Relaxed point defects in AgNZr3 (Pm-3m)

Each is one defect in a periodic cell, named by the atoms that it adds and removes. Nearby atoms may have rearranged, and its site needn't be the most stable one. Unless it was free, the lattice is the bulk crystal's, which may come from another functional.

One N vacancy (Ag10N9Zr30), relaxed in r2SCAN:
49
Lattice="8.9317 -4.4659 0 4.4659 8.9317 0 0 4.4659 8.9317" pbc="T T T"
Zr 6.705 -2.224 0.002
Zr 2.231 2.232 0.009
Zr 6.687 2.23 0.003
Zr 11.174 2.214 0.004
Ag 8.932 4.464 0.002
Zr 6.695 6.714 0.007
Zr 8.933 -2.228 2.233
Zr 2.229 0.002 2.231
Zr 6.699 0 2.233
Zr 4.464 2.228 2.233
N 6.712 2.232 2.234
Zr 8.939 2.221 2.229
N 11.165 2.247 2.232
Zr 2.237 4.464 2.235
Zr 6.686 4.458 2.237
Zr 11.177 4.473 2.229
Zr 4.466 6.699 2.233
N 6.698 6.684 2.234
Zr 8.925 6.711 2.237
N 11.151 6.699 2.232
Ag 8.922 0.009 4.476
Zr 2.235 2.233 4.457
Zr 6.692 2.224 4.463
Ag 4.478 4.471 4.475
Ag 8.932 4.467 4.464
Zr 2.237 6.684 4.459
Zr 6.689 6.717 4.462
Zr 11.176 6.701 4.463
Ag 4.455 8.926 4.476
Ag 8.94 8.922 4.478
Zr 4.465 2.235 6.69
N 6.699 2.233 6.699
Zr 8.932 2.231 6.708
Zr 2.233 4.466 6.699
Zr 6.7 4.469 6.689
Zr 11.167 4.459 6.704
N 2.231 6.697 6.69
Zr 4.462 6.696 6.712
N 6.699 6.703 6.7
Zr 8.932 6.699 6.699
N 11.165 6.694 6.698
Zr 6.697 8.938 6.694
Zr 11.163 8.928 6.709
Zr 4.47 11.168 6.685
N 6.701 11.166 6.708
Ag 4.476 4.457 8.922
Ag 8.923 4.476 8.92
Ag 4.476 8.938 8.922
Ag 13.385 8.927 8.922
